Relaxed structures from a DFT study of an O vacancy near the interface of amorphous HfO2 on amorphous Al2O3

They can include metastable forms and reference structures, such as a clean host or a free molecule. Learned potentials proposed many of the starting structures, and made any amorphous part.

A reaction's end (Al52HHf40O157, charge +1), relaxed in r2SCAN:
250
Lattice="11 0 0 0 11 0 0 0 23.3476" pbc="T T T"
Al 3.327 7.149 0.033
O 0.774 4.508 0.153
Hf 0.076 6.547 0.228
Hf 4.71 2.294 0.448
Hf 1.198 9.483 0.351
O 2.431 0.154 0.541
O 9.69 3.091 0.522
O 3.77 5.442 0.546
O 7.146 7.276 0.607
Hf 8.189 1.852 0.824
Hf 4.54 9.986 0.965
Hf 8.117 8.943 1.105
O 1.746 7.587 1.218
O 10.099 8.229 1.155
O 4.446 7.798 1.341
O 8.598 10.981 1.466
O 7.519 4.993 1.58
O 0.986 1.923 1.668
Hf 5.413 5.793 1.811
O 6.329 9.803 1.808
O 4.439 1.131 2.011
O 5.096 3.743 1.954
O 10.264 5.688 2.047
Hf 0.101 3.761 2.138
O 0.914 9.823 2.373
Hf 2.316 0.662 2.729
O 7.107 1.772 2.654
O 3.473 9.908 2.652
O 1.701 4.374 3.01
Hf 3.001 7.961 3.084
Hf 10.791 8.171 3.128
O 8.463 9.025 3.17
Hf 8.465 5.269 3.342
O 4.04 6.265 3.41
O 6.647 6.501 3.45
Hf 7.363 10.869 3.357
O 9.547 3.476 3.505
Hf 5.248 2.579 3.66
O 1.329 7.039 3.751
O 3.423 1.757 4.098
O 9.481 6.954 4.191
O 7.056 3.973 4.289
O 1.183 0.815 4.396
O 8.943 0.51 4.477
O 4.439 4.165 4.568
Hf 2.548 5.163 4.593
Hf 7.519 7.961 4.729
O 6.412 9.756 4.792
O 10.817 9.062 4.941
Hf 8.36 2.465 4.97
O 3.247 8.487 4.975
O 6.416 1.547 5.142
Hf 10.723 0.02 5.446
Hf 5.718 5.582 5.373
O 1.803 3.507 5.539
O 7.799 6.005 5.609
O 5.801 7.569 5.837
Hf 2.546 1.55 6.002
O 4.113 0.192 6.112
O 10.085 5.064 6.129
Hf 10.492 7.165 6.146
Hf 4.646 9.243 6.078
O 10.269 2.021 6.158
O 1.307 6.051 6.171
O 8.616 8.539 6.289
O 3.871 5.742 6.477
O 4.179 2.685 6.734
O 8.129 3.136 6.83
O 1.381 10.94 6.777
Hf 0.681 4.083 7.075
Hf 5.577 1.242 7.239
O 6.238 4.945 7.245
Hf 8.362 5.062 7.325
O 0.845 8.216 7.374
O 9.869 10.626 7.407
O 7.671 0.825 7.556
Hf 7.894 9.836 7.589
Hf 2.491 6.973 7.706
O 5.864 10.088 7.721
O 1.574 2.33 7.82
O 3.696 8.652 7.881
Hf 9.394 1.79 8.035
Hf 4.487 4.222 7.986
O 9.579 6.8 7.95
O 2.189 4.917 8.217
Hf 0.645 9.993 8.367
O 9.981 3.865 8.472
O 3.995 0.828 8.747
O 5.899 2.696 8.698
O 10.955 0.825 9.384
O 7.99 5.542 9.42
O 4.368 5.909 9.387
O 8.375 9.261 9.383
Hf 4.321 9.937 9.488
O 3.562 3.294 9.6
Hf 2.152 1.695 9.687
H 7.074 5.537 9.719
O 1.952 6.955 9.681
O 2.117 10.391 9.738
Hf 9.477 7.438 9.892
O 8.761 2.11 9.961
O 0.012 8.691 9.965
O 5.838 8.499 10.079
Hf 2.541 5.095 10.28
O 5.828 0.05 10.49
O 1.238 3.599 10.492
Hf 9.222 3.99 10.524
Hf 5.256 2.185 10.58
O 10.248 5.855 10.954
Hf 4.774 7.057 10.972
O 3.552 8.781 11.116
Hf 7.224 9.709 11.105
Hf 10.143 0.897 11.298
O 3.54 1.387 11.265
O 5.246 4.038 11.284
Hf 1.479 8.947 11.431
O 8.474 7.949 11.563
O 1.13 1.42 11.727
O 8.259 0.289 11.816
O 10.118 2.926 11.96
O 3.234 6.058 11.975
O 6.343 6.385 12.022
Al 6.68 4.49 12.117
O 10.92 10.13 12.106
Al 0.887 3.219 12.179
O 6.427 2.129 12.598
Al 10.72 6.184 12.658
O 1.029 7.431 12.735
Al 2.663 1.205 12.782
O 0.722 4.796 13.041
Al 7.543 7.306 12.983
O 6.781 9.074 12.998
O 2.085 10.399 13.206
Al 8.039 1.411 13.281
O 2.224 2.917 13.372
O 9.078 6.144 13.484
O 9.846 0.876 13.597
Al 2.759 6.612 13.611
O 4.171 0.658 13.687
Al 0.289 10.715 13.849
O 6.713 4.606 13.922
O 3.526 8.204 13.987
Al 5.569 1.612 14.072
Al 8.435 4.588 14.249
O 8.643 2.851 14.274
Al 3.55 10.019 14.28
O 4.417 5.893 14.439
O 6.971 0.533 14.481
Al 6.803 9.777 14.639
Al 1.529 4.107 14.66
O 6.806 7.292 14.756
O 0.859 1.207 14.894
Al 10.223 2.15 14.909
Al 4.913 7.555 15.012
Al 5.418 4.634 15.106
O 1.974 5.856 15.058
O 10.764 9.684 15.19
O 5.212 2.836 15.348
O 10.799 3.885 15.309
O 5.165 9.499 15.289
O 8.18 9.246 15.627
O 3.024 10.78 15.798
O 8.45 5.246 15.918
Al 2.187 1.344 16.05
O 2.367 3.205 15.991
Al 8.181 7.409 15.968
O 9.964 7.139 16.199
O 9.615 1.245 16.302
Al 9.307 10.448 16.365
Al 10.267 5.242 16.488
Al 0.066 8.505 16.483
O 4.298 7.351 16.675
Al 2.312 6.297 16.798
O 5.854 4.919 16.877
Al 4.335 10.324 17.006
Al 5.503 2.413 17.116
O 1.632 7.962 17.131
O 5.299 0.744 17.304
O 7.246 2.874 17.353
Al 7.609 4.676 17.383
O 0.755 5.554 17.36
O 7.338 7.22 17.53
Al 8.505 1.677 17.576
O 10.358 9.733 17.626
O 8.02 10.997 17.637
O 2.509 1.559 17.751
Al 2.557 3.399 17.774
Al 5.585 7.646 17.835
O 3.202 5.191 17.887
O 9.648 4.407 17.989
O 5.52 9.364 18.037
O 2.971 10.085 18.222
O 4.423 3.18 18.4
Al 4.901 4.992 18.452
Al 2.12 8.673 18.688
Al 6.87 10.271 18.719
O 1.202 3.555 18.951
Al 0.197 5.047 19.036
O 9.132 2.081 19.141
O 7.639 5.152 19.096
O 5.311 6.592 19.188
Al 10.702 10.401 19.239
Al 2.7 0.522 19.261
Al 8.006 7.011 19.303
O 9.722 6.933 19.532
O 7.639 8.888 19.545
O 0.869 0.655 19.552
Al 8.855 3.869 19.613
O 0.686 9.01 19.674
O 1.126 6.274 19.974
O 3.067 7.934 19.951
O 6.711 0.457 20.107
Al 1.02 2.322 20.205
O 2.772 2.004 20.297
O 5.378 4.444 20.273
Al 3.999 3.222 20.392
O 9.463 10.807 20.399
Al 8.28 1.304 20.546
Al 0.017 7.582 20.463
O 10.311 4.24 20.564
O 3.791 10.657 20.56
Al 2.701 6.324 20.788
O 7.873 3.078 20.894
Al 5.726 6.099 20.996
O 7.267 6.991 21.03
O 3.002 4.544 21.127
Al 3.985 8.903 21.157
Al 5.295 0.329 21.269
Al 7.254 8.733 21.256
O 5.087 2.26 21.433
O 5.666 9.386 21.581
Al 6.404 3.504 21.664
O 4.329 6.975 21.729
O 0.495 2.412 21.915
Al 9.56 10.65 22.146
O 0.109 8.105 22.177
O 8.497 1.034 22.322
Al 10.396 3.867 22.358
O 6.383 5.113 22.444
O 1.958 6.352 22.443
O 8.422 9.319 22.449
O 9.466 5.548 22.727
O 3.124 8.956 22.803
Al 2.527 4.558 22.905
O 0.1 10.958 22.902
O 5.193 0.408 23.046
O 2.839 2.796 23.236
Al 1.36 1.542 23.278
O 6.643 2.733 23.316
Al 7.799 5.754 23.315

A reaction's end (Al52HHf40O157, charge +1), relaxed in r2SCAN:
250
Lattice="11 0 0 0 11 0 0 0 23.3476" pbc="T T T"
Al 3.313 7.167 0.021
O 0.767 4.52 0.15
Hf 0.059 6.558 0.237
Hf 1.203 9.505 0.346
Hf 4.706 2.303 0.443
O 2.433 0.17 0.542
O 9.685 3.082 0.516
O 3.764 5.459 0.53
O 7.129 7.269 0.617
Hf 8.184 1.845 0.815
Hf 4.53 9.995 0.97
O 10.074 8.238 1.149
Hf 8.085 8.947 1.1
O 1.753 7.605 1.171
O 4.433 7.833 1.324
O 8.607 10.983 1.478
O 7.493 4.984 1.582
O 1 1.939 1.681
Hf 5.373 5.822 1.838
O 6.327 9.828 1.804
O 4.423 1.16 2.012
O 5.08 3.763 1.952
O 10.211 5.659 2.02
Hf 0.087 3.773 2.144
O 0.906 9.843 2.366
O 7.085 1.771 2.632
O 3.463 9.94 2.66
Hf 2.359 0.719 2.753
O 1.669 4.401 3.028
Hf 2.916 8.002 3.064
Hf 10.693 8.289 3.14
O 8.454 9.026 3.172
Hf 8.442 5.26 3.327
O 3.931 6.287 3.324
Hf 7.387 10.888 3.371
O 9.552 3.479 3.524
O 6.607 6.459 3.491
Hf 5.29 2.629 3.656
O 1.216 7.144 3.701
O 3.486 1.815 4.137
O 9.432 6.951 4.186
O 7.09 3.966 4.338
O 1.261 0.846 4.44
O 8.97 0.543 4.483
O 4.503 4.224 4.594
Hf 2.602 5.173 4.58
Hf 7.468 7.93 4.728
O 6.363 9.746 4.737
Hf 8.393 2.498 5.029
O 3.213 8.512 4.962
O 10.789 9.125 4.969
O 6.449 1.551 5.147
Hf 10.771 0.076 5.465
O 1.91 3.513 5.547
Hf 5.714 5.55 5.605
O 7.753 6.041 5.739
O 5.763 7.576 5.865
O 1.328 6.046 6.045
Hf 4.637 9.266 6.023
O 4.165 0.244 6.089
Hf 2.621 1.619 6.079
O 10.056 5.076 6.125
Hf 10.521 7.175 6.091
O 10.291 2.062 6.163
O 8.588 8.593 6.223
O 3.818 5.84 6.47
O 1.411 0.003 6.828
O 8.117 3.159 6.897
O 4.33 2.795 6.967
Hf 0.656 4.128 6.983
Hf 5.649 1.225 7.162
O 0.91 8.192 7.321
O 9.898 10.606 7.408
O 7.725 0.797 7.48
O 6.279 4.996 7.488
Hf 8.407 5.102 7.454
Hf 2.558 6.939 7.648
Hf 7.912 9.81 7.582
O 5.874 10.105 7.697
O 1.599 2.421 7.819
O 3.694 8.686 7.845
O 9.577 6.91 7.865
Hf 9.427 1.754 8.039
O 10.094 3.779 8.393
O 1.493 5.327 8.402
Hf 0.648 9.922 8.353
Hf 4.863 4.026 8.559
O 3.867 0.793 8.691
O 5.994 2.359 8.893
O 4.113 5.891 9.273
O 10.988 0.81 9.365
O 8.384 9.221 9.381
Hf 4.273 9.926 9.418
O 8.371 5.448 9.534
Hf 2.181 1.655 9.606
O 3.196 3.493 9.659
O 2.109 10.335 9.747
O 2.242 7.295 9.938
Hf 9.423 7.329 9.863
O 10.99 8.646 9.916
O 8.85 2.171 9.95
O 5.798 8.445 10.022
Hf 2.211 5.21 10.277
Hf 9.639 4.031 10.372
O 5.842 10.939 10.443
O 0.812 3.749 10.519
Hf 5.531 1.895 10.826
O 5.578 3.983 10.759
Hf 4.524 7.128 10.842
O 10.504 5.985 10.981
Hf 7.238 9.594 11.072
O 3.657 1.488 11.246
O 3.632 8.948 11.231
Hf 10.165 0.861 11.278
Hf 1.511 8.884 11.347
O 8.399 7.855 11.534
O 1.219 1.449 11.613
O 8.227 0.275 11.76
H 8.083 4.309 11.779
Al 6.494 4.704 12.021
O 3.224 5.936 12.004
O 6.158 6.449 11.991
O 10.089 2.798 12.053
O 10.951 10.116 12.079
Al 0.842 3.176 12.215
O 6.444 2.12 12.649
Al 2.707 1.206 12.733
Al 10.756 6.212 12.726
O 1.091 7.426 12.807
Al 7.452 7.289 12.967
O 6.804 9.064 13
O 0.687 4.763 13.085
O 2.102 10.453 13.202
Al 8.099 1.354 13.284
O 2.218 2.891 13.36
O 9.046 6.094 13.432
O 4.228 0.647 13.646
O 9.83 0.792 13.625
Al 2.742 6.601 13.612
O 6.66 4.6 13.809
Al 0.313 10.677 13.844
O 3.518 8.193 13.995
Al 5.602 1.571 14.159
Al 8.389 4.561 14.205
Al 3.553 10.014 14.249
O 8.623 2.83 14.258
O 7.007 0.503 14.479
O 4.411 5.884 14.456
Al 6.813 9.749 14.641
Al 1.524 4.084 14.669
O 6.79 7.26 14.744
O 0.841 1.196 14.897
Al 10.216 2.123 14.905
Al 4.892 7.551 15.017
Al 5.429 4.646 15.104
O 1.97 5.829 15.066
O 10.777 9.651 15.186
O 5.244 2.854 15.342
O 10.797 3.843 15.326
O 5.172 9.489 15.276
O 8.184 9.214 15.626
O 3.034 10.783 15.767
O 8.414 5.215 15.876
Al 2.178 1.329 16.042
O 2.381 3.187 15.985
Al 8.172 7.381 15.955
O 9.955 7.101 16.166
O 9.601 1.228 16.298
Al 9.308 10.43 16.356
Al 10.249 5.205 16.467
Al 0.055 8.473 16.478
O 4.309 7.359 16.684
Al 2.28 6.27 16.802
O 5.859 4.905 16.875
Al 4.336 10.319 16.984
Al 5.501 2.429 17.121
O 1.622 7.939 17.126
O 5.284 0.757 17.204
O 7.245 2.861 17.363
Al 7.622 4.662 17.387
O 0.725 5.534 17.356
O 7.344 7.203 17.524
Al 8.501 1.66 17.579
O 10.349 9.707 17.619
O 8.017 10.98 17.63
O 2.49 1.545 17.745
Al 2.545 3.383 17.775
Al 5.594 7.653 17.839
O 3.19 5.182 17.884
O 9.601 4.391 17.961
O 5.533 9.377 18.03
O 2.97 10.078 18.199
O 4.412 3.174 18.393
Al 4.893 4.993 18.448
Al 2.12 8.665 18.674
Al 6.896 10.245 18.731
O 1.176 3.548 18.94
Al 0.175 5.052 19.038
O 9.137 2.065 19.14
O 7.629 5.141 19.104
O 5.315 6.591 19.183
Al 10.698 10.385 19.233
Al 2.691 0.512 19.253
Al 8.011 6.987 19.305
O 9.733 6.896 19.51
O 7.658 8.865 19.543
O 0.861 0.643 19.552
Al 8.841 3.852 19.612
O 0.685 8.996 19.662
O 3.07 7.932 19.935
O 1.13 6.27 19.957
O 6.71 0.448 20.093
Al 1.008 2.316 20.201
O 2.762 2.004 20.281
O 5.365 4.442 20.261
Al 3.988 3.221 20.392
O 9.457 10.789 20.394
Al 8.278 1.29 20.544
Al 0.016 7.57 20.456
O 3.79 10.659 20.539
O 10.294 4.24 20.555
Al 2.7 6.325 20.779
O 7.861 3.058 20.883
Al 5.722 6.095 20.992
O 7.267 6.983 21.027
O 2.994 4.545 21.119
Al 3.983 8.904 21.143
Al 5.291 0.326 21.262
Al 7.25 8.722 21.253
O 5.082 2.256 21.42
O 5.667 9.39 21.554
Al 6.398 3.498 21.654
O 4.327 6.98 21.718
O 0.493 2.42 21.912
Al 9.558 10.635 22.143
O 0.08 8.103 22.165
O 8.49 1.018 22.317
Al 10.391 3.876 22.36
O 6.384 5.105 22.424
O 1.946 6.359 22.424
O 8.406 9.318 22.45
O 9.451 5.547 22.721
O 3.119 8.976 22.779
Al 2.518 4.574 22.899
O 0.093 10.965 22.896
O 5.182 0.41 23.039
O 2.838 2.81 23.229
Al 1.361 1.559 23.287
O 6.638 2.732 23.306
Al 7.784 5.743 23.323

A reaction's end (Al52HHf40O157, charge +1), relaxed in r2SCAN:
250
Lattice="11 0 0 0 11 0 0 0 23.3476" pbc="T T T"
Al 3.311 7.172 0.024
O 0.764 4.525 0.15
Hf 0.054 6.563 0.248
Hf 1.208 9.515 0.332
Hf 4.706 2.301 0.443
O 2.436 0.18 0.527
O 9.682 3.085 0.511
O 3.759 5.465 0.535
O 7.117 7.277 0.607
Hf 8.182 1.849 0.815
Hf 4.525 9.998 0.977
Hf 8.071 8.953 1.101
O 1.748 7.621 1.169
O 10.048 8.227 1.154
O 4.429 7.836 1.329
O 8.6 10.988 1.477
O 7.484 4.992 1.577
O 1 1.945 1.673
Hf 5.37 5.825 1.836
O 6.317 9.832 1.821
O 4.418 1.154 2.011
O 5.072 3.763 1.954
O 10.195 5.643 2.011
Hf 0.08 3.772 2.144
O 0.879 9.884 2.34
O 7.075 1.776 2.628
Hf 2.349 0.726 2.748
O 3.436 9.938 2.651
O 1.656 4.416 3.03
Hf 2.907 7.998 3.066
Hf 10.677 8.352 3.137
O 8.448 9.049 3.176
Hf 8.442 5.269 3.317
O 3.922 6.283 3.328
Hf 7.382 10.902 3.379
O 9.543 3.479 3.518
O 6.6 6.47 3.483
Hf 5.289 2.63 3.656
O 1.185 7.19 3.694
O 3.486 1.813 4.136
O 9.419 6.97 4.163
O 7.084 3.976 4.333
O 1.252 0.87 4.432
O 8.965 0.57 4.493
O 4.497 4.216 4.607
Hf 2.601 5.163 4.588
Hf 7.457 7.939 4.721
O 6.366 9.761 4.75
Hf 8.382 2.521 5.035
O 3.205 8.529 4.957
O 10.766 9.168 4.966
O 6.449 1.558 5.151
Hf 10.765 0.111 5.467
O 1.906 3.507 5.548
Hf 5.696 5.561 5.606
O 7.739 6.056 5.733
O 5.756 7.588 5.859
O 1.292 6.039 6.018
Hf 4.628 9.269 6.029
O 4.172 0.252 6.091
Hf 2.63 1.625 6.08
O 10.026 5.066 6.083
Hf 10.498 7.173 6.056
O 10.299 2.1 6.188
O 8.588 8.59 6.217
O 3.796 5.882 6.432
O 1.424 0.014 6.811
O 8.09 3.16 6.907
O 4.333 2.797 7.001
Hf 0.616 4.103 6.962
Hf 5.646 1.228 7.177
O 0.891 8.206 7.273
Hf 8.396 5.114 7.436
O 9.901 10.627 7.406
O 7.724 0.813 7.51
O 6.257 5.001 7.485
Hf 2.506 6.947 7.612
Hf 7.915 9.826 7.561
O 5.875 10.101 7.701
O 1.594 2.414 7.826
O 9.597 6.899 7.848
O 3.679 8.677 7.839
Hf 9.415 1.789 8.063
O 1.549 5.26 8.339
Hf 0.661 9.928 8.325
O 10.036 3.827 8.391
Hf 4.889 4.019 8.61
O 3.865 0.764 8.693
O 5.999 2.336 8.924
O 4.133 5.898 9.314
O 0.024 0.788 9.362
O 8.359 9.228 9.358
Hf 4.287 9.879 9.424
O 8.322 5.51 9.507
Hf 2.215 1.637 9.588
O 3.201 3.482 9.676
O 2.062 7.263 9.839
Hf 9.404 7.365 9.843
O 2.123 10.303 9.753
O 10.945 8.699 9.881
O 8.945 2.171 10.007
O 5.818 8.432 10.02
Hf 2.205 5.233 10.238
Hf 9.546 4.125 10.41
O 5.826 10.937 10.468
O 0.775 3.82 10.552
O 5.633 3.991 10.776
Hf 5.536 1.908 10.87
Hf 4.659 7.038 10.897
O 10.442 6.029 11.01
Hf 7.234 9.597 11.067
O 3.628 8.825 11.18
Hf 10.231 0.8 11.26
O 3.659 1.489 11.265
Hf 1.52 8.808 11.27
O 8.418 7.902 11.53
O 1.214 1.495 11.62
O 8.282 0.243 11.755
Al 6.83 4.663 11.897
O 3.195 5.975 11.972
O 6.257 6.422 11.989
O 10.142 2.846 12.119
O 10.986 10.095 12.067
Al 0.924 3.24 12.215
O 6.473 2.017 12.679
Al 10.746 6.252 12.75
Al 2.717 1.209 12.752
O 1.097 7.435 12.811
H 9.519 2.976 12.909
Al 7.496 7.311 12.975
O 6.806 9.076 13.004
O 0.66 4.783 13.126
O 2.113 10.478 13.221
Al 8.089 1.24 13.293
O 2.243 2.911 13.382
O 9.068 6.242 13.526
O 9.867 0.794 13.618
Al 2.739 6.613 13.606
O 4.236 0.637 13.666
O 6.652 4.571 13.782
Al 0.343 10.651 13.849
O 3.519 8.201 13.999
O 8.733 2.854 14.127
Al 8.365 4.62 14.129
Al 5.615 1.538 14.192
Al 3.552 10.013 14.266
O 4.402 5.888 14.437
O 7.032 0.468 14.539
Al 1.54 4.094 14.702
O 6.776 7.279 14.749
Al 6.811 9.701 14.668
O 0.863 1.177 14.929
Al 10.275 2.095 14.954
Al 4.884 7.54 15.02
Al 5.427 4.633 15.058
O 1.979 5.839 15.076
O 10.781 9.636 15.187
O 5.245 2.84 15.338
O 5.168 9.481 15.297
O 10.833 3.805 15.366
O 8.2 9.188 15.634
O 8.426 5.185 15.847
O 3.039 10.775 15.787
Al 8.187 7.351 15.941
O 2.411 3.185 15.999
Al 2.205 1.327 16.063
O 9.963 7.086 16.2
O 9.564 1.216 16.287
Al 9.3 10.411 16.368
Al 10.259 5.192 16.471
Al 0.058 8.463 16.489
O 4.3 7.345 16.688
Al 2.298 6.276 16.814
O 5.852 4.893 16.855
Al 4.341 10.314 16.998
Al 5.495 2.434 17.117
O 1.626 7.939 17.138
O 5.284 0.759 17.198
O 7.244 2.854 17.344
Al 7.617 4.658 17.363
O 0.739 5.525 17.358
O 7.347 7.183 17.512
Al 8.48 1.643 17.585
O 10.359 9.712 17.623
O 8.013 10.96 17.637
O 2.496 1.547 17.764
Al 2.551 3.388 17.791
Al 5.598 7.643 17.832
O 3.196 5.182 17.904
O 9.602 4.389 17.958
O 5.537 9.367 18.036
O 2.974 10.078 18.214
O 4.418 3.171 18.4
Al 4.905 4.988 18.447
Al 2.12 8.666 18.683
Al 6.899 10.228 18.745
O 1.175 3.548 18.947
Al 0.173 5.054 19.041
O 9.13 2.059 19.134
O 7.62 5.127 19.086
O 5.325 6.588 19.182
Al 10.7 10.385 19.241
Al 2.694 0.512 19.269
Al 8.011 6.971 19.298
O 9.734 6.883 19.512
O 7.665 8.847 19.544
O 0.862 0.642 19.562
Al 8.837 3.848 19.602
O 0.682 8.993 19.67
O 3.072 7.931 19.938
O 1.129 6.269 19.963
O 6.711 0.443 20.092
Al 1.009 2.318 20.206
O 2.762 2.005 20.294
O 5.366 4.441 20.266
Al 3.989 3.223 20.399
O 9.453 10.787 20.394
Al 8.275 1.29 20.546
Al 0.011 7.565 20.463
O 3.793 10.658 20.548
O 10.286 4.237 20.552
Al 2.7 6.324 20.783
O 7.857 3.056 20.877
Al 5.72 6.092 20.995
O 7.273 6.968 21.028
O 2.995 4.548 21.124
Al 3.989 8.901 21.144
Al 5.296 0.323 21.266
Al 7.256 8.706 21.255
O 5.084 2.252 21.423
O 5.675 9.384 21.545
Al 6.398 3.498 21.655
O 4.329 6.981 21.72
O 0.492 2.427 21.914
Al 9.553 10.636 22.145
O 0.075 8.107 22.17
O 8.486 1.019 22.317
Al 10.388 3.883 22.358
O 6.378 5.104 22.428
O 1.945 6.365 22.428
O 8.403 9.317 22.452
O 9.449 5.554 22.718
O 3.127 8.98 22.778
Al 2.515 4.58 22.903
O 0.092 10.97 22.886
O 5.193 0.406 23.043
O 2.841 2.817 23.23
Al 1.364 1.568 23.281
O 6.636 2.734 23.308
Al 7.779 5.751 23.317
